Relaxed structures: Pm-3m CuAu3(110) on Pmc21 AlInN2(100) [wurtzite (11-20)]

4 cells of CuAu3(110) on 3 of AlInN2(100), with [1-10] along [010]; the film is strained by +1.9% and +0.7% in the plane and −1.0% along its normal. The learned potential PET-MAD placed the film on the substrate, for up to three pairs of terminations. DFT then relaxed up to 6 Å on each side of the interface, with the rest of the substrate held and the rest of the film rigid, and the same atoms of each slab alone.

The interface (36 Al, 60 Au, 20 Cu, 36 In and 72 N atoms), relaxed in r2SCAN+rVV10:
224
Lattice="0 5.7621 0 -16.1045 0 0 0 0 46.08" pbc="T T F"
N -14.281 2.096 6.809
N -8.913 2.096 6.809
N -3.545 2.096 6.809
N -11.597 3.668 6.807
N -6.228 3.668 6.807
N -0.86 3.668 6.807
Al -16.03 2.176 7.122
Al -10.662 2.176 7.122
Al -5.294 2.176 7.122
Al -13.345 3.588 7.122
Al -7.977 3.588 7.122
Al -2.609 3.588 7.122
In -13.446 0.976 8.393
In -8.078 0.976 8.393
In -2.71 0.976 8.393
In -10.763 4.79 8.394
In -5.394 4.79 8.394
In -0.026 4.79 8.394
N -11.272 1.093 8.515
N -5.904 1.093 8.515
N -0.536 1.093 8.515
N -13.955 4.671 8.515
N -8.587 4.671 8.515
N -3.219 4.671 8.515
N -14.203 2.084 10.103
N -8.835 2.084 10.103
N -3.467 2.084 10.103
N -11.517 3.679 10.102
N -6.149 3.679 10.102
N -0.781 3.679 10.102
Al -16.089 1.969 10.151
Al -10.721 1.969 10.151
Al -5.353 1.969 10.151
Al -13.404 3.794 10.151
Al -8.036 3.794 10.151
Al -2.668 3.794 10.151
In -13.416 1.014 11.764
In -8.048 1.014 11.764
In -2.68 1.014 11.764
N -11.235 1.093 11.764
N -5.867 1.093 11.764
N -0.499 1.093 11.764
In -16.101 4.748 11.764
N -13.919 4.669 11.764
In -10.732 4.748 11.764
N -8.551 4.669 11.764
In -5.364 4.748 11.764
N -3.183 4.669 11.764
Al -16.093 1.957 13.408
Al -10.725 1.957 13.408
Al -5.357 1.957 13.408
N -14.217 2.109 13.408
N -8.849 2.109 13.408
N -3.481 2.109 13.408
N -11.533 3.653 13.408
N -6.164 3.653 13.408
N -0.796 3.653 13.408
Al -13.409 3.805 13.408
Al -8.041 3.805 13.408
Al -2.673 3.805 13.408
In -13.416 1.014 15.052
In -8.048 1.014 15.052
In -2.68 1.014 15.052
N -11.235 1.093 15.052
N -5.867 1.093 15.052
N -0.499 1.093 15.052
In -16.101 4.748 15.052
N -13.919 4.669 15.052
In -10.732 4.748 15.052
N -8.551 4.669 15.052
In -5.364 4.748 15.052
N -3.183 4.669 15.052
Al -16.093 1.957 16.696
Al -10.725 1.957 16.696
Al -5.357 1.957 16.696
N -14.217 2.109 16.696
N -8.849 2.109 16.696
N -3.481 2.109 16.696
N -11.533 3.653 16.696
N -6.164 3.653 16.696
N -0.796 3.653 16.696
Al -13.409 3.805 16.696
Al -8.041 3.805 16.696
Al -2.673 3.805 16.696
In -13.416 1.014 18.34
In -8.048 1.014 18.34
In -2.68 1.014 18.34
N -11.235 1.093 18.34
N -5.867 1.093 18.34
N -0.499 1.093 18.34
In -16.101 4.748 18.34
N -13.919 4.669 18.34
In -10.732 4.748 18.34
N -8.551 4.669 18.34
In -5.364 4.748 18.34
N -3.183 4.669 18.34
Al -16.093 1.957 19.984
Al -10.725 1.957 19.984
Al -5.357 1.957 19.984
N -14.217 2.109 19.984
N -8.849 2.109 19.984
N -3.481 2.109 19.984
N -11.533 3.653 19.984
N -6.164 3.653 19.984
N -0.796 3.653 19.984
Al -13.409 3.805 19.984
Al -8.041 3.805 19.984
Al -2.673 3.805 19.984
N -8.589 4.72 21.54
In -8.043 1.03 21.643
N -11.288 1.108 21.574
N -5.865 1.089 21.606
N -0.496 1.082 21.627
N -13.948 4.668 21.63
N -3.164 4.66 21.636
In -10.76 4.792 21.608
In -5.336 4.761 21.604
In -13.469 1.025 21.69
In -2.682 1.021 21.664
In -0.035 4.72 21.677
Al -8.093 3.859 23.139
Al -10.758 1.992 23.169
Al -5.372 1.972 23.234
N -8.889 2.173 23.237
N -6.23 3.639 23.192
Al -0.021 1.904 23.305
N -3.494 2.085 23.342
N -11.52 3.693 23.264
Al -13.39 3.829 23.271
Al -2.736 3.798 23.332
N -14.245 2.134 23.387
N -0.84 3.607 23.366
N -8.587 4.913 24.627
N -11.353 1.049 24.661
N -0.603 0.886 24.789
N -5.99 1.139 24.792
N -3.476 4.731 24.796
In -5.665 4.818 24.82
N -13.853 4.756 24.858
In -10.709 4.787 24.931
In -2.751 0.958 25.032
In -8.128 1.254 25.01
In -15.986 4.612 24.969
In -13.463 1.107 25.125
Cu -10.717 1.935 26.177
Cu -5.047 1.508 26.422
Au -8.083 3.837 26.431
Au -12.611 3.941 26.617
Cu -0.338 0.853 26.715
Au -4.24 4.023 26.878
Au -0.423 3.325 27.252
Cu -8.606 1.626 27.537
Au -2.732 1.938 27.695
Au -14.175 1.996 27.71
Au -10.441 5.562 27.792
Au -6.493 5.552 27.935
Au -14.659 5.084 28.155
Au -2.18 5.096 28.241
Au -6.362 2.732 28.278
Au -10.73 2.91 28.426
Au -0.396 1.111 29.407
Au -12.483 0.792 29.515
Au -4.463 0.83 29.512
Cu -12.808 3.831 29.548
Cu -4.281 3.793 29.529
Cu -8.463 3.582 29.603
Au -8.492 0.551 29.751
Cu -0.399 3.831 29.779
Au -2.45 2.311 30.847
Au -10.592 4.908 30.813
Au -14.49 2.297 30.871
Au -6.373 4.98 30.875
Au -10.483 2.055 31.015
Au -6.469 2.111 30.987
Au -14.563 5.241 30.975
Au -2.432 5.233 30.987
Cu -12.504 0.756 32.336
Cu -8.478 0.756 32.336
Cu -4.452 0.756 32.336
Cu -0.425 0.756 32.336
Au -12.504 3.637 32.336
Au -8.478 3.637 32.336
Au -4.452 3.637 32.336
Au -0.425 3.637 32.336
Au -14.517 2.197 33.736
Au -10.491 2.197 33.736
Au -6.465 2.197 33.736
Au -2.439 2.197 33.736
Au -14.517 5.078 33.736
Au -10.491 5.078 33.736
Au -6.465 5.078 33.736
Au -2.439 5.078 33.736
Au -12.504 0.757 35.143
Au -8.478 0.757 35.143
Au -4.452 0.757 35.143
Au -0.426 0.757 35.143
Cu -12.504 3.641 35.14
Cu -8.478 3.641 35.14
Cu -4.452 3.641 35.14
Cu -0.425 3.641 35.14
Au -14.518 2.212 36.502
Au -10.492 2.212 36.502
Au -6.465 2.212 36.502
Au -2.439 2.212 36.502
Au -14.517 5.061 36.501
Au -10.491 5.061 36.501
Au -6.465 5.061 36.501
Au -2.439 5.061 36.501
Cu -12.5 0.762 38.004
Cu -8.474 0.762 38.004
Cu -4.448 0.762 38.004
Cu -0.422 0.762 38.004
Au -12.501 3.638 37.995
Au -8.475 3.638 37.995
Au -4.448 3.638 37.995
Au -0.422 3.638 37.995
Au -14.513 2.125 39.264
Au -10.487 2.125 39.264
Au -6.461 2.125 39.264
Au -2.434 2.125 39.264
Au -14.512 5.155 39.259
Au -10.486 5.155 39.259
Au -6.46 5.155 39.259
Au -2.434 5.155 39.259

The strained slab of Pm-3m CuAu3(110) alone (60 Au and 20 Cu atoms), relaxed in r2SCAN+rVV10:
80
Lattice="0 5.7621 0 -16.1045 0 0 0 0 25.6" pbc="T T F"
Cu -12.498 0.724 6.748
Cu -4.45 0.711 6.749
Cu -8.474 0.82 6.747
Cu -0.421 0.828 6.749
Au -8.473 3.599 6.668
Au -0.421 3.598 6.673
Au -12.499 3.717 6.668
Au -4.449 3.723 6.669
Au -14.469 2.182 7.746
Au -10.527 2.18 7.742
Au -6.417 2.175 7.735
Au -2.48 2.179 7.737
Au -14.553 5.137 7.747
Au -10.444 5.134 7.751
Au -6.505 5.13 7.76
Au -2.39 5.134 7.752
Au -12.495 0.78 9.329
Au -8.47 0.803 9.329
Au -4.444 0.783 9.329
Au -0.418 0.798 9.329
Cu -12.495 3.663 9.312
Cu -8.469 3.683 9.312
Cu -4.443 3.667 9.312
Cu -0.416 3.676 9.315
Au -14.509 2.243 10.625
Au -10.48 2.246 10.623
Au -2.428 2.246 10.621
Au -6.457 2.25 10.62
Au -14.506 5.1 10.625
Au -10.483 5.102 10.626
Au -6.455 5.107 10.63
Au -2.431 5.103 10.626
Cu -12.494 0.793 12.033
Cu -8.468 0.793 12.033
Cu -4.442 0.793 12.033
Cu -0.416 0.793 12.033
Au -12.494 3.674 12.033
Au -8.468 3.674 12.033
Au -4.442 3.674 12.033
Au -0.416 3.674 12.033
Au -14.507 2.233 13.432
Au -10.481 2.233 13.432
Au -6.455 2.233 13.432
Au -2.429 2.233 13.432
Au -14.507 5.114 13.432
Au -10.481 5.114 13.432
Au -6.455 5.114 13.432
Au -2.429 5.114 13.432
Au -12.495 0.794 14.84
Au -8.468 0.794 14.84
Au -4.442 0.794 14.84
Au -0.416 0.794 14.84
Cu -12.494 3.677 14.836
Cu -8.468 3.677 14.836
Cu -4.442 3.677 14.836
Cu -0.415 3.677 14.836
Au -14.508 2.249 16.198
Au -10.482 2.249 16.198
Au -6.456 2.249 16.198
Au -2.429 2.249 16.198
Au -14.507 5.097 16.198
Au -10.481 5.097 16.198
Au -6.455 5.097 16.198
Au -2.429 5.097 16.198
Cu -12.49 0.799 17.7
Cu -8.464 0.799 17.7
Cu -4.438 0.799 17.7
Cu -0.412 0.799 17.7
Au -12.491 3.675 17.691
Au -8.465 3.675 17.691
Au -4.439 3.675 17.691
Au -0.412 3.675 17.691
Au -14.503 2.162 18.96
Au -10.477 2.162 18.96
Au -6.451 2.162 18.96
Au -2.425 2.162 18.96
Au -14.502 5.191 18.956
Au -10.476 5.191 18.956
Au -6.45 5.191 18.956
Au -2.424 5.191 18.956

The strained slab of Pm-3m CuAu3(110) alone (60 Au and 20 Cu atoms), relaxed in r2SCAN+rVV10:
80
Lattice="0 5.7621 0 -16.1045 0 0 0 0 26.88" pbc="T T F"
Au -12.855 2.991 6.777
Au -8.843 2.983 6.77
Au -4.807 2.99 6.776
Au -0.79 2.985 6.773
Au -14.875 1.288 7.845
Au -10.85 1.277 7.847
Au -6.824 1.287 7.845
Au -2.799 1.278 7.847
Cu -10.845 4.156 7.95
Cu -14.878 4.139 7.95
Cu -6.828 4.14 7.95
Cu -2.796 4.152 7.951
Au -12.867 5.501 9.002
Au -8.832 5.508 9.009
Au -4.816 5.501 9.002
Au -0.78 5.505 9.005
Au -12.862 2.595 9.419
Au -8.84 2.602 9.415
Au -4.81 2.595 9.418
Au -0.787 2.599 9.417
Au -14.876 4.243 10.649
Au -10.852 4.245 10.648
Au -6.824 4.242 10.649
Au -2.799 4.246 10.648
Cu -14.878 1.248 10.651
Cu -10.849 1.249 10.653
Cu -6.827 1.248 10.65
Cu -2.798 1.249 10.653
Au -12.864 5.692 11.962
Au -8.838 5.689 11.965
Au -4.812 5.692 11.963
Au -0.785 5.691 11.964
Au -12.864 2.813 12.097
Au -8.838 2.81 12.095
Au -4.811 2.812 12.097
Au -0.786 2.812 12.096
Au -14.877 1.301 13.423
Au -10.851 1.301 13.423
Au -6.825 1.301 13.423
Au -2.799 1.301 13.423
Cu -14.877 4.182 13.423
Cu -10.851 4.182 13.423
Cu -6.825 4.182 13.423
Cu -2.799 4.182 13.423
Au -12.864 2.741 14.823
Au -8.838 2.741 14.823
Au -4.812 2.741 14.823
Au -0.786 2.741 14.823
Au -12.864 5.622 14.823
Au -8.838 5.622 14.823
Au -4.812 5.622 14.823
Au -0.786 5.622 14.823
Cu -14.877 1.23 16.223
Cu -10.851 1.23 16.223
Cu -6.825 1.23 16.223
Cu -2.799 1.23 16.223
Au -14.876 4.234 16.212
Au -10.85 4.234 16.212
Au -6.824 4.234 16.212
Au -2.798 4.234 16.212
Au -12.864 2.623 17.496
Au -8.838 2.623 17.496
Au -4.812 2.623 17.496
Au -0.786 2.623 17.496
Au -12.862 5.524 17.848
Au -8.836 5.524 17.848
Au -4.809 5.524 17.848
Au -0.783 5.524 17.848
Cu -14.873 4.164 18.921
Cu -10.847 4.164 18.921
Cu -6.821 4.164 18.921
Cu -2.795 4.164 18.921
Au -14.874 1.305 19.021
Au -10.848 1.305 19.021
Au -6.822 1.305 19.021
Au -2.796 1.305 19.021
Au -12.86 3.034 20.144
Au -8.834 3.034 20.144
Au -4.808 3.034 20.144
Au -0.782 3.034 20.144

The interface (36 Al, 60 Au, 20 Cu, 36 In and 72 N atoms), relaxed in r2SCAN+rVV10:
224
Lattice="0 5.7621 0 -16.1045 0 0 0 0 46.08" pbc="T T F"
N -14.281 2.096 6.746
N -8.913 2.096 6.746
N -3.545 2.096 6.746
N -11.597 3.668 6.744
N -6.228 3.668 6.744
N -0.86 3.668 6.744
Al -16.03 2.176 7.059
Al -10.662 2.176 7.059
Al -5.294 2.176 7.059
Al -13.345 3.588 7.06
Al -7.977 3.588 7.06
Al -2.609 3.588 7.06
In -13.446 0.976 8.33
In -8.078 0.976 8.33
In -2.71 0.976 8.33
In -10.763 4.79 8.331
In -5.394 4.79 8.331
In -0.026 4.79 8.331
N -11.272 1.093 8.452
N -5.904 1.093 8.452
N -0.536 1.093 8.452
N -13.955 4.671 8.453
N -8.587 4.671 8.453
N -3.219 4.671 8.453
N -14.203 2.084 10.04
N -8.835 2.084 10.04
N -3.467 2.084 10.04
N -11.517 3.679 10.04
N -6.149 3.679 10.04
N -0.781 3.679 10.04
Al -16.089 1.969 10.088
Al -10.721 1.969 10.088
Al -5.353 1.969 10.088
Al -13.404 3.794 10.088
Al -8.036 3.794 10.088
Al -2.668 3.794 10.088
In -13.416 1.014 11.701
In -8.048 1.014 11.701
In -2.68 1.014 11.701
N -11.235 1.093 11.701
N -5.867 1.093 11.701
N -0.499 1.093 11.701
In -16.101 4.748 11.701
N -13.919 4.669 11.701
In -10.732 4.748 11.701
N -8.551 4.669 11.701
In -5.364 4.748 11.701
N -3.183 4.669 11.701
Al -16.093 1.957 13.345
Al -10.725 1.957 13.345
Al -5.357 1.957 13.345
N -14.217 2.109 13.345
N -8.849 2.109 13.345
N -3.481 2.109 13.345
N -11.533 3.653 13.345
N -6.164 3.653 13.345
N -0.796 3.653 13.345
Al -13.409 3.805 13.345
Al -8.041 3.805 13.345
Al -2.673 3.805 13.345
In -13.416 1.014 14.989
In -8.048 1.014 14.989
In -2.68 1.014 14.989
N -11.235 1.093 14.989
N -5.867 1.093 14.989
N -0.499 1.093 14.989
In -16.101 4.748 14.989
N -13.919 4.669 14.989
In -10.732 4.748 14.989
N -8.551 4.669 14.989
In -5.364 4.748 14.989
N -3.183 4.669 14.989
Al -16.093 1.957 16.633
Al -10.725 1.957 16.633
Al -5.357 1.957 16.633
N -14.217 2.109 16.633
N -8.849 2.109 16.633
N -3.481 2.109 16.633
N -11.533 3.653 16.633
N -6.164 3.653 16.633
N -0.796 3.653 16.633
Al -13.409 3.805 16.633
Al -8.041 3.805 16.633
Al -2.673 3.805 16.633
In -13.416 1.014 18.277
In -8.048 1.014 18.277
In -2.68 1.014 18.277
N -11.235 1.093 18.277
N -5.867 1.093 18.277
N -0.499 1.093 18.277
In -16.101 4.748 18.277
N -13.919 4.669 18.277
In -10.732 4.748 18.277
N -8.551 4.669 18.277
In -5.364 4.748 18.277
N -3.183 4.669 18.277
Al -16.093 1.957 19.921
Al -10.725 1.957 19.921
Al -5.357 1.957 19.921
N -14.217 2.109 19.921
N -8.849 2.109 19.921
N -3.481 2.109 19.921
N -11.533 3.653 19.921
N -6.164 3.653 19.921
N -0.796 3.653 19.921
Al -13.409 3.805 19.921
Al -8.041 3.805 19.921
Al -2.673 3.805 19.921
N -5.892 1.077 21.523
N -0.522 1.082 21.514
N -13.945 4.683 21.524
N -8.574 4.679 21.515
In -13.429 1.016 21.581
In -8.075 1.014 21.597
In -2.696 1.014 21.59
N -11.246 1.093 21.565
In -10.748 4.747 21.59
In -5.376 4.745 21.582
N -3.193 4.667 21.566
In -0.024 4.746 21.599
Al -0.032 1.935 23.146
Al -8.085 3.824 23.146
Al -5.409 1.934 23.153
Al -10.734 1.956 23.213
N -14.263 2.127 23.22
N -3.531 2.119 23.238
N -11.583 3.64 23.237
N -6.211 3.631 23.22
Al -13.461 3.825 23.153
Al -2.682 3.803 23.214
N -8.863 2.121 23.251
N -0.811 3.638 23.253
N -0.699 0.896 24.557
N -8.752 4.86 24.559
N -5.995 0.943 24.65
N -14.045 4.814 24.652
N -11.3 1.065 24.789
N -3.25 4.691 24.79
In -2.829 1.021 24.93
In -13.436 1.121 24.903
In -5.386 4.637 24.903
In -10.882 4.735 24.931
In -8.117 1.096 25.018
In -0.062 4.661 25.022
Au -0.578 2.109 26.314
Au -8.633 3.642 26.312
Au -5.085 1.726 26.438
Au -13.137 4.009 26.432
Au -10.322 1.48 26.798
Au -2.275 4.265 26.795
Au -14.182 1.689 27.366
Au -6.13 4.05 27.363
Au -0.087 5.628 28.14
Au -8.142 0.102 28.151
Au -4.076 0.034 28.336
Au -12.127 5.701 28.329
Cu -12.005 2.877 28.404
Cu -3.951 2.859 28.407
Cu -8.21 2.718 28.552
Cu -0.152 3.015 28.558
Au -2.017 1.414 29.638
Au -6.06 1.614 29.58
Au -14.108 4.119 29.583
Au -10.075 4.317 29.64
Au -10.174 1.404 29.671
Au -2.119 4.327 29.67
Au -14.285 1.134 29.916
Au -6.229 4.594 29.917
Cu -4.052 0.032 31.127
Cu -8.201 0.07 31.126
Au -12.126 2.852 31.132
Au -4.073 2.872 31.132
Cu -12.106 5.694 31.124
Cu -0.15 5.657 31.127
Au -8.109 2.843 31.166
Au -0.056 2.885 31.168
Au -14.13 1.422 32.517
Au -10.104 1.422 32.517
Au -6.078 1.422 32.517
Au -2.052 1.422 32.517
Au -14.13 4.303 32.517
Au -10.104 4.303 32.517
Au -6.078 4.303 32.517
Au -2.052 4.303 32.517
Cu -12.117 2.862 33.917
Cu -8.091 2.862 33.917
Cu -4.065 2.862 33.917
Cu -0.039 2.862 33.917
Au -12.117 5.743 33.917
Au -8.091 5.743 33.917
Au -4.065 5.743 33.917
Au -0.039 5.743 33.917
Au -14.131 1.407 35.327
Au -10.104 1.407 35.327
Au -6.078 1.407 35.327
Au -2.052 1.407 35.327
Au -14.131 4.316 35.327
Au -10.105 4.316 35.327
Au -6.078 4.316 35.327
Au -2.052 4.316 35.327
Au -12.117 2.862 36.627
Au -8.091 2.862 36.627
Au -4.065 2.862 36.627
Au -0.039 2.862 36.627
Cu -12.12 5.744 36.652
Cu -8.094 5.744 36.652
Cu -4.068 5.744 36.652
Cu -0.042 5.744 36.652
Au -14.13 1.461 38.228
Au -10.104 1.461 38.228
Au -6.078 1.461 38.228
Au -2.052 1.461 38.228
Au -14.129 4.264 38.226
Au -10.103 4.264 38.226
Au -6.077 4.264 38.226
Au -2.051 4.264 38.226
Cu -12.115 2.864 39.209
Cu -8.089 2.864 39.209
Cu -4.063 2.864 39.209
Cu -0.037 2.864 39.209
Au -12.114 5.743 39.31
Au -8.088 5.743 39.31
Au -4.062 5.743 39.31
Au -0.036 5.743 39.31

The strained slab of Pm-3m CuAu3(110) alone (60 Au and 20 Cu atoms), relaxed in r2SCAN+rVV10:
80
Lattice="0 5.7621 0 -16.1045 0 0 0 0 25.6" pbc="T T F"
Au -14.164 1.498 6.642
Au -10.114 1.495 6.643
Au -6.108 1.495 6.649
Au -2.069 1.495 6.646
Au -14.148 4.236 6.639
Au -10.136 4.231 6.639
Au -6.092 4.231 6.642
Au -2.083 4.234 6.64
Cu -12.145 2.86 7.878
Cu -8.116 2.872 7.891
Cu -4.087 2.86 7.885
Cu -0.064 2.873 7.888
Au -8.116 5.73 7.916
Au -0.063 5.736 7.914
Au -12.141 5.754 7.907
Au -4.089 5.751 7.922
Au -14.158 1.402 9.403
Au -10.129 1.406 9.401
Au -6.111 1.402 9.405
Au -2.07 1.404 9.404
Au -14.153 4.312 9.4
Au -10.14 4.318 9.401
Au -6.103 4.313 9.404
Au -2.082 4.314 9.402
Au -12.144 2.858 10.76
Au -8.12 2.863 10.76
Au -4.091 2.857 10.756
Au -0.064 2.862 10.761
Cu -12.145 5.744 10.766
Cu -8.118 5.739 10.772
Cu -4.093 5.744 10.776
Cu -0.065 5.74 10.77
Au -14.157 1.418 12.169
Au -10.131 1.418 12.169
Au -6.105 1.418 12.169
Au -2.079 1.418 12.169
Au -14.157 4.299 12.169
Au -10.131 4.299 12.169
Au -6.105 4.299 12.169
Au -2.079 4.299 12.169
Cu -12.144 2.859 13.568
Cu -8.118 2.859 13.568
Cu -4.092 2.859 13.568
Cu -0.066 2.859 13.568
Au -12.144 5.74 13.568
Au -8.118 5.74 13.568
Au -4.092 5.74 13.568
Au -0.066 5.74 13.568
Au -14.158 1.404 14.979
Au -10.132 1.404 14.979
Au -6.106 1.404 14.979
Au -2.079 1.404 14.979
Au -14.158 4.313 14.978
Au -10.132 4.313 14.978
Au -6.106 4.313 14.978
Au -2.079 4.313 14.978
Au -12.144 2.859 16.278
Au -8.118 2.859 16.278
Au -4.092 2.859 16.278
Au -0.066 2.859 16.278
Cu -12.148 5.741 16.303
Cu -8.121 5.741 16.303
Cu -4.095 5.741 16.303
Cu -0.069 5.741 16.303
Au -14.157 1.458 17.88
Au -10.131 1.458 17.88
Au -6.105 1.458 17.88
Au -2.079 1.458 17.88
Au -14.156 4.261 17.878
Au -10.13 4.261 17.878
Au -6.104 4.261 17.878
Au -2.078 4.261 17.878
Cu -12.142 2.861 18.86
Cu -8.116 2.861 18.86
Cu -4.09 2.861 18.86
Cu -0.064 2.861 18.86
Au -12.141 5.74 18.961
Au -8.115 5.74 18.961
Au -4.089 5.74 18.961
Au -0.063 5.74 18.961
